Relaxed surfaces of Mn2Fe21B6 (Fm-3m)

Miller indices refer to the conventional cell with roughly a = 10.6 Å. A slab's termination, or an adsorbate's site, needn't be the most stable one. Unless it was free, the lattice is the bulk crystal's, which may come from another functional.

A (111) slab with O added as an adsorbate (12 B, 42 Fe, 4 Mn and 1 O atoms, net moment 76.9 μB), relaxed in RPBE with the first 29 atoms held:
59
Lattice="7.5576 0 0 -3.7788 6.5451 0 0 0 25.1779" pbc="T T F"
Fe 2.032 1.173 5.969
Fe 5.525 1.173 5.969
Fe 3.779 4.198 5.969
Fe 0 2.766 6.19
Fe -1.384 5.162 6.19
Fe 1.384 5.162 6.19
B 3.779 0.183 6.524
B 2.048 3.181 6.524
B 5.509 3.181 6.524
Mn 0 0 6.795
Fe 3.779 2.182 7.322
Fe 0 4.363 8.191
Fe 2.488 0.062 8.264
Fe 5.069 0.062 8.264
Fe 1.298 2.124 8.264
Fe 6.26 2.124 8.264
Fe 2.588 4.359 8.264
Fe 4.969 4.359 8.264
Fe 0 0 9.205
Mn 3.779 2.182 9.799
B 0 1.96 9.961
B -2.081 5.565 9.961
B 2.081 5.565 9.961
Fe -1.29 3.618 10.36
Fe 1.29 3.618 10.36
Fe 0 5.853 10.36
Fe 1.773 1.023 10.62
Fe 5.785 1.023 10.62
Fe 3.779 4.498 10.62
Fe 0.003 2.045 12.059
Fe -2.011 5.524 12.055
Fe 2.009 5.52 12.059
Fe 3.776 0.692 12.3
Fe 2.486 2.928 12.326
Fe 5.068 2.929 12.301
B 1.698 0.984 12.722
B 5.856 0.983 12.718
B 3.776 4.582 12.722
Mn -0.004 4.365 12.9
Fe -3.778 6.544 13.481
Fe -1.192 2.213 14.396
Fe 1.188 2.187 14.438
Fe 3.801 2.17 14.441
Fe -2.477 4.419 14.401
Fe 2.479 4.42 14.438
Fe -1.284 6.48 14.399
Fe 1.268 6.471 14.396
Fe 0.017 4.354 15.418
Mn -3.673 6.484 15.884
B -1.751 3.36 16.134
B -0.006 6.381 16.135
B 1.661 3.404 16.257
Fe 2.444 1.449 16.433
Fe 3.746 3.705 16.435
Fe 5.07 1.437 16.561
Fe -0.067 2.288 16.736
Fe -1.717 5.354 16.715
Fe 1.764 5.46 16.735
O 6.611 0.548 17.377

A (111) slab with O added as an adsorbate (12 B, 42 Fe, 4 Mn and 1 O atoms, net moment 89.4 μB), relaxed in r2SCAN with the first 29 atoms held:
59
Lattice="7.5499 0 0 -3.7749 6.5384 0 0 0 25.1802" pbc="T T F"
Fe 2.095 1.21 5.975
Fe 5.455 1.21 5.975
Fe 3.775 4.119 5.975
Fe 0 2.646 6.137
Fe -1.484 5.216 6.137
Fe 1.484 5.216 6.137
B 3.775 0.119 6.55
B 1.99 3.21 6.55
B 5.56 3.21 6.55
Mn 0 0 6.745
Fe 3.775 2.179 7.361
Fe 0 4.359 8.135
Fe 2.466 0.051 8.26
Fe 5.084 0.051 8.26
Fe 1.278 2.11 8.26
Fe 6.272 2.11 8.26
Fe 2.586 4.377 8.26
Fe 4.963 4.377 8.26
Fe 0 0 9.227
Mn 3.775 2.179 9.814
B 0 1.961 9.971
B -2.077 5.558 9.971
B 2.077 5.558 9.971
Fe -1.29 3.614 10.361
Fe 1.29 3.614 10.361
Fe 0 5.848 10.361
Fe 1.75 1.01 10.627
Fe 5.8 1.01 10.627
Fe 3.775 4.517 10.627
Fe -0.001 2.021 12.057
Fe -2.038 5.535 12.051
Fe 2.023 5.528 12.056
Fe 3.767 0.686 12.289
Fe 2.473 2.93 12.321
Fe 5.064 2.933 12.29
B 1.697 0.99 12.721
B 5.84 0.986 12.721
B 3.765 4.573 12.72
Mn -0.01 4.363 12.911
Fe 7.542 0.003 13.476
Fe -1.186 2.211 14.394
Fe 1.179 2.178 14.444
Fe 3.791 2.167 14.408
Fe -2.465 4.435 14.388
Fe 2.472 4.428 14.438
Fe -1.299 6.456 14.39
Fe 1.265 6.459 14.394
Fe 0.012 4.349 15.441
Mn -3.685 6.483 15.917
B -1.758 3.375 16.112
B -0.03 6.369 16.114
B 1.628 3.415 16.268
Fe 2.428 1.471 16.449
Fe 3.71 3.682 16.428
Fe 5.009 1.462 16.532
Fe -1.691 5.334 16.718
Fe -0.097 2.302 16.763
Fe 1.73 5.464 16.76
O 6.526 0.589 17.359

A (111) slab (12 B, 42 Fe and 4 Mn atoms, net moment 89.3 μB), relaxed in r2SCAN with the first 29 atoms held:
58
Lattice="7.5499 0 0 -3.7749 6.5384 0 0 0 25.1802" pbc="T T F"
Fe 2.095 1.21 5.975
Fe 5.455 1.21 5.975
Fe 3.775 4.119 5.975
Fe 0 2.646 6.137
Fe -1.484 5.216 6.137
Fe 1.484 5.216 6.137
B 3.775 0.119 6.55
B 1.99 3.21 6.55
B 5.56 3.21 6.55
Mn 0 0 6.745
Fe 3.775 2.179 7.361
Fe 0 4.359 8.135
Fe 2.466 0.051 8.26
Fe 5.084 0.051 8.26
Fe 1.278 2.11 8.26
Fe 6.272 2.11 8.26
Fe 2.586 4.377 8.26
Fe 4.963 4.377 8.26
Fe 0 0 9.227
Mn 3.775 2.179 9.814
B 0 1.961 9.971
B -2.077 5.558 9.971
B 2.077 5.558 9.971
Fe -1.29 3.614 10.361
Fe 1.29 3.614 10.361
Fe 0 5.848 10.361
Fe 1.75 1.01 10.627
Fe 5.8 1.01 10.627
Fe 3.775 4.517 10.627
Fe -2.027 5.529 12.049
Fe 0 2.017 12.056
Fe 2.028 5.53 12.056
Fe 3.779 0.686 12.305
Fe 2.484 2.925 12.307
Fe 5.07 2.923 12.305
B 1.7 0.98 12.708
B 5.854 0.979 12.715
B 3.776 4.576 12.708
Mn 0.003 4.357 12.864
Fe -3.769 6.535 13.466
Fe -1.189 2.159 14.434
Fe 1.187 2.175 14.415
Fe -2.473 4.428 14.397
Fe 2.485 4.423 14.415
Fe -1.296 6.466 14.397
Fe 1.311 6.489 14.434
Fe 3.797 2.167 14.461
Fe -0.014 4.367 15.337
Mn 7.542 0.005 15.941
B -1.761 3.346 16.136
B -0.004 6.391 16.136
B 1.687 3.385 16.161
Fe 2.401 1.436 16.472
Fe 3.732 3.742 16.472
Fe 5.186 1.365 16.605
Fe -0.025 2.407 16.725
Fe -1.706 5.344 16.674
Fe 1.678 5.357 16.725

A (111) slab with S added as an adsorbate (12 B, 42 Fe, 4 Mn and 1 S atoms, net moment 89.2 μB), relaxed in r2SCAN with the first 29 atoms held:
59
Lattice="7.5499 0 0 -3.7749 6.5384 0 0 0 25.1802" pbc="T T F"
Fe 2.095 1.21 5.975
Fe 5.455 1.21 5.975
Fe 3.775 4.119 5.975
Fe 0 2.646 6.137
Fe -1.484 5.216 6.137
Fe 1.484 5.216 6.137
B 3.775 0.119 6.55
B 1.99 3.21 6.55
B 5.56 3.21 6.55
Mn 0 0 6.745
Fe 3.775 2.179 7.361
Fe 0 4.359 8.135
Fe 2.466 0.051 8.26
Fe 5.084 0.051 8.26
Fe 1.278 2.11 8.26
Fe 6.272 2.11 8.26
Fe 2.586 4.377 8.26
Fe 4.963 4.377 8.26
Fe 0 0 9.227
Mn 3.775 2.179 9.814
B 0 1.961 9.971
B -2.077 5.558 9.971
B 2.077 5.558 9.971
Fe -1.29 3.614 10.361
Fe 1.29 3.614 10.361
Fe 0 5.848 10.361
Fe 1.75 1.01 10.627
Fe 5.8 1.01 10.627
Fe 3.775 4.517 10.627
Fe -2.032 5.532 12.045
Fe -0.001 2.025 12.055
Fe 2.02 5.527 12.055
Fe 3.771 0.688 12.294
Fe 2.482 2.926 12.325
Fe 5.064 2.928 12.294
B 1.694 0.99 12.713
B 5.843 0.986 12.72
B 3.765 4.577 12.713
Mn -0.007 4.363 12.894
Fe 7.545 0.003 13.456
Fe -1.186 2.185 14.419
Fe 1.18 2.178 14.441
Fe -2.476 4.437 14.382
Fe 2.479 4.427 14.441
Fe -1.305 6.464 14.382
Fe 1.29 6.473 14.419
Fe 3.818 2.154 14.46
Fe -0.007 4.363 15.389
Mn -3.735 6.515 15.89
B -1.786 3.361 16.097
B -0.028 6.405 16.097
B 1.625 3.421 16.234
Fe 2.418 1.485 16.462
Fe 3.698 3.702 16.462
Fe 5.036 1.451 16.625
Fe -1.703 5.342 16.668
Fe -0.096 2.397 16.78
Fe 1.651 5.423 16.78
S 6.664 0.511 17.945

A (111) slab with C added as an adsorbate (12 B, 1 C, 42 Fe and 4 Mn atoms, net moment 81 μB), relaxed in RPBE with the first 39 atoms held:
59
Lattice="7.5576 0 0 -3.7788 6.5451 0 0 0 25.1779" pbc="T T F"
Fe 2.034 1.175 5.969
Fe 5.523 1.175 5.969
Fe 3.779 4.196 5.969
Fe 0 2.757 6.193
Fe -1.391 5.166 6.193
Fe 1.391 5.166 6.193
B 3.779 0.181 6.527
B 2.047 3.182 6.527
B 5.511 3.182 6.527
Mn 0 0 6.796
Fe 3.779 2.182 7.322
Fe 0 4.363 8.19
Fe 2.488 0.062 8.265
Fe 5.069 0.062 8.265
Fe 1.298 2.124 8.265
Fe 6.259 2.124 8.265
Fe 2.589 4.359 8.265
Fe 4.969 4.359 8.265
Fe 0 0 9.206
Mn 3.779 2.182 9.801
B 0 1.96 9.961
B -2.082 5.565 9.961
B 2.082 5.565 9.961
Fe -1.291 3.618 10.36
Fe 1.291 3.618 10.36
Fe 0 5.854 10.36
Fe 1.773 1.024 10.621
Fe 5.785 1.024 10.621
Fe 3.779 4.498 10.621
Fe 0 2.047 12.057
Fe -2.006 5.521 12.057
Fe 2.006 5.521 12.057
Fe 3.779 0.691 12.318
Fe 2.488 2.927 12.318
Fe 5.07 2.927 12.318
B 1.697 0.98 12.717
B 5.861 0.98 12.717
B 3.779 4.585 12.717
Mn 0 4.363 12.877
Fe 0 0.001 13.49
Fe -1.191 2.202 14.402
Fe 1.191 2.202 14.402
Fe 3.779 2.177 14.44
Fe -2.459 4.404 14.407
Fe 2.459 4.404 14.407
Fe -1.285 6.488 14.437
Fe 1.285 6.488 14.437
Fe 0 4.371 15.434
Mn 0 0.123 15.813
B -1.735 3.337 16.146
B 1.735 3.337 16.146
B 0 6.307 16.223
Fe 2.384 1.338 16.501
Fe 5.174 1.338 16.501
Fe 3.779 3.587 16.52
Fe 0 2.321 16.748
Fe -1.885 5.344 16.759
Fe 1.885 5.344 16.759
C 3.779 5.349 17.139

A (110) slab (18 B, 63 Fe and 6 Mn atoms, net moment 132.9 μB), relaxed in r2SCAN with the first 29 atoms held:
87
Lattice="7.5499 0 0 0 10.6772 0 0 0 24.42" pbc="T T F"
Fe 3.775 5.339 10.915
Fe 1.295 1.832 11.025
Fe 6.255 1.832 11.025
Fe 1.295 8.846 11.025
Fe 6.255 8.846 11.025
B 1.695 5.339 11.425
B 5.855 5.339 11.425
Fe 0 4.101 11.48
Fe 0 6.576 11.48
B 2.08 0 11.81
B 5.47 0 11.81
Fe 3.775 1.237 11.755
Fe 3.775 9.44 11.755
Fe 2.48 3.507 12.21
Fe 5.07 3.507 12.21
Fe 2.48 7.17 12.21
Fe 5.07 7.17 12.21
Fe 0 0 12.32
Fe 2.025 1.237 13.505
Fe 5.525 1.237 13.505
B 3.775 2.397 13.505
Mn 0 2.669 13.505
Fe 1.185 5.339 13.505
Fe 3.775 5.339 13.505
Fe 6.365 5.339 13.505
Mn 0 8.008 13.505
B 3.775 8.28 13.505
Fe 2.025 9.44 13.505
Fe 5.525 9.44 13.505
Fe 2.532 3.551 7.305
Fe 5.018 3.551 7.305
Fe 2.532 7.126 7.305
Fe 5.018 7.126 7.305
Fe 0 0 7.353
B 2.103 0 7.702
B 5.447 0 7.702
Fe 3.775 1.253 7.694
Fe 3.775 9.424 7.694
Fe 0 4.028 7.934
Fe 0 6.649 7.934
B 1.656 5.339 7.979
B 5.894 5.339 7.979
Fe 1.352 1.831 8.43
Fe 6.197 1.831 8.43
Fe 1.352 8.846 8.43
Fe 6.197 8.846 8.43
Fe 3.775 5.339 8.495
B 0 2.884 9.725
Fe 1.719 4.104 9.704
Fe 5.831 4.104 9.704
Fe 1.719 6.574 9.704
Fe 5.831 6.574 9.704
B 0 7.793 9.725
Fe 0 0 9.762
Fe 2.611 0 9.752
Fe 4.939 0 9.752
Mn 3.775 2.681 9.753
Mn 3.775 7.997 9.753
Fe 0 0 14.679
Fe 2.507 3.513 14.817
Fe 5.043 3.513 14.817
Fe 2.507 7.164 14.817
Fe 5.043 7.164 14.817
B 2.063 0 15.174
B 5.487 0 15.174
Fe 3.775 1.216 15.225
Fe 3.775 9.461 15.225
Fe 0 4.129 15.499
Fe 0 6.548 15.499
B 1.742 5.339 15.573
B 5.808 5.339 15.573
Fe 1.324 1.827 16.064
Fe 6.226 1.827 16.064
Fe 1.324 8.85 16.064
Fe 6.226 8.85 16.064
Fe 3.775 5.339 16.343
Fe 0 0 17.147
Mn 3.775 2.626 17.199
B 0 2.854 17.198
Fe 1.677 4.03 17.244
Fe 5.873 4.03 17.244
Fe 1.677 6.648 17.244
Fe 5.873 6.648 17.244
B 0 7.823 17.198
Mn 3.775 8.052 17.199
Fe 2.584 0 17.251
Fe 4.966 0 17.251

A (100) slab (12 B, 42 Fe and 4 Mn atoms, net moment 86 μB), relaxed in r2SCAN:
58
Lattice="7.5499 0 0 0 7.5499 0 0 0 24.9572" pbc="T T F"
Mn 3.775 0 7.273
B 0 0 7.754
Fe 2.505 2.375 7.98
Fe 5.045 2.375 7.98
Fe 2.505 5.175 7.98
Fe 5.045 5.175 7.98
Fe 1.748 0 8.586
Fe 5.801 0 8.586
Fe 0 1.883 8.571
Fe 0 5.667 8.571
Fe 3.775 1.18 9.841
B 1.669 1.673 9.815
B 5.881 1.673 9.815
Fe 1.23 3.775 9.81
Fe 3.775 3.775 9.789
Fe 6.32 3.775 9.81
B 1.669 5.877 9.815
B 5.881 5.877 9.815
Fe 3.775 6.37 9.841
Fe 1.751 0 11.067
Fe 5.799 0 11.067
Fe 0 1.739 11.052
Fe 0 5.81 11.052
Fe 2.479 2.478 11.64
Fe 5.071 2.478 11.64
Fe 2.479 5.072 11.64
Fe 5.071 5.072 11.64
B 0 0 12.225
Mn 3.775 0 12.5
Mn 0 3.775 12.457
B 3.775 3.775 12.732
Fe 1.296 1.297 13.318
Fe 6.254 1.297 13.318
Fe 1.296 6.253 13.318
Fe 6.254 6.253 13.318
Fe 3.775 2.036 13.905
Fe 2.024 3.775 13.89
Fe 5.526 3.775 13.89
Fe 3.775 5.514 13.905
Fe 2.545 0 15.148
Fe 5.005 0 15.148
B 2.106 2.102 15.142
B 5.444 2.102 15.142
Fe 0 2.595 15.116
Fe 0 4.955 15.116
B 2.106 5.448 15.142
B 5.444 5.448 15.142
Fe 0 0 15.168
Fe 3.775 1.892 16.386
Fe 2.026 3.775 16.371
Fe 5.523 3.775 16.371
Fe 3.775 5.658 16.386
Fe 1.27 1.4 16.977
Fe 6.28 1.4 16.977
Fe 1.27 6.15 16.977
Fe 6.28 6.15 16.977
B 3.775 3.775 17.204
Mn 0 3.775 17.684
